Relaxed crystal structures

FeV(PO4)2F2 (P-1), relaxed in r2SCAN+U:
{"group": "P-1", "cell": {"a": 5.028, "b": 5.189, "c": 7.253, "alpha": 109.95, "beta": 107.28, "gamma": 93.64}, "sites": [["Fe", "1a", 0, 0, 0], ["V", "1h", 0.5, 0.5, 0.5], ["P", "2i", 0.0827, 0.3745, 0.746], ["O", "2i", 0.1458, 0.1431, 0.824], ["O", "2i", 0.1624, 0.664, 0.9136], ["O", "2i", 0.2389, 0.6834, 0.3847], ["O", "2i", 0.2453, 0.3637, 0.5914], ["F", "2i", 0.3639, 0.1929, 0.2497]]}

FeCrWO6 (P42nm), relaxed in r2SCAN+U:
{"group": "P4_2nm", "cell": {"a": 4.611, "c": 8.939}, "sites": [["Fe", "2a", 0, 0, 0], ["Cr", "2a", 0, 0, 0.329], ["W", "2a", 0, 0, 0.6637], ["O", "4c", 0.1978, 0.1978, 0.8202], ["O", "4c", 0.2034, 0.2034, 0.1654], ["O", "4c", 0.1923, 0.1923, 0.5013]]}

Li3NiFe4O8 (C2/m), relaxed in r2SCAN+U:
{"group": "C2/m", "cell": {"a": 10.345, "b": 5.87, "c": 5.902, "beta": 124.93}, "sites": [["Li", "2a", 0, 0, 0], ["Li", "4f", 0.25, 0.25, 0.5], ["Ni", "2d", 0, 0.5, 0.5], ["Fe", "2b", 0, 0.5, 0], ["Fe", "2c", 0, 0, 0.5], ["Fe", "4e", 0.25, 0.25, 0], ["O", "4i", 0.255, 0, 0.2376], ["O", "4i", 0.2576, 0, 0.7652], ["O", "8j", 0.0078, 0.255, 0.7629]]}

Li3NiFe4O8 (P1), relaxed in r2SCAN+U:
{"group": "P1", "cell": {"a": 5.828, "b": 5.834, "c": 8.513, "alpha": 89.96, "beta": 89.67, "gamma": 89.96}, "sites": [["Li", "1a", 0, 0, 0], ["Li", "1a", 0.0006, 0.4979, 0.4837], ["Li", "1a", 0.2541, 0.7396, 0.2423], ["Li", "1a", 0.492, 0.4916, 0.0004], ["Li", "1a", 0.5059, 0.9922, 0.4797], ["Li", "1a", 0.7458, 0.2383, 0.2422], ["Ni", "1a", 0.2503, 0.2462, 0.7421], ["Ni", "1a", 0.7494, 0.7467, 0.7402], ["Fe", "1a", 0.0072, 0.0003, 0.4772], ["Fe", "1a", 0.2422, 0.2403, 0.2458], ["Fe", "1a", 0.2472, 0.7468, 0.7419], ["Fe", "1a", 0.4939, 0.9993, 0.0006], ["Fe", "1a", 0.5029, 0.4962, 0.4812], ["Fe", "1a", 0.7524, 0.2484, 0.7415], ["Fe", "1a", 0.7604, 0.731, 0.2301], ["Fe", "1a", 0.9956, 0.4979, 0.0028], ["O", "1a", 0.0021, 0.4874, 0.2425], ["O", "1a", 0.2471, 0.745, 0.9727], ["O", "1a", 0.2532, 0.7455, 0.5071], ["O", "1a", 0.2537, 0.2382, 0.9851], ["O", "1a", 0.255, 0.2451, 0.4973], ["O", "1a", 0.4969, 0.9922, 0.23], ["O", "1a", 0.5001, 0.9943, 0.7505], ["O", "1a", 0.5011, 0.4966, 0.7274], ["O", "1a", 0.5083, 0.4984, 0.2533], ["O", "1a", 0.7387, 0.7517, 0.9911], ["O", "1a", 0.7457, 0.2433, 0.9724], ["O", "1a", 0.7496, 0.7433, 0.4902], ["O", "1a", 0.7521, 0.2423, 0.5072], ["O", "1a", 0.9888, 0.9793, 0.2505], ["O", "1a", 0.9987, 0.4959, 0.7452], ["O", "1a", 0.999, 0.9943, 0.7271]]}
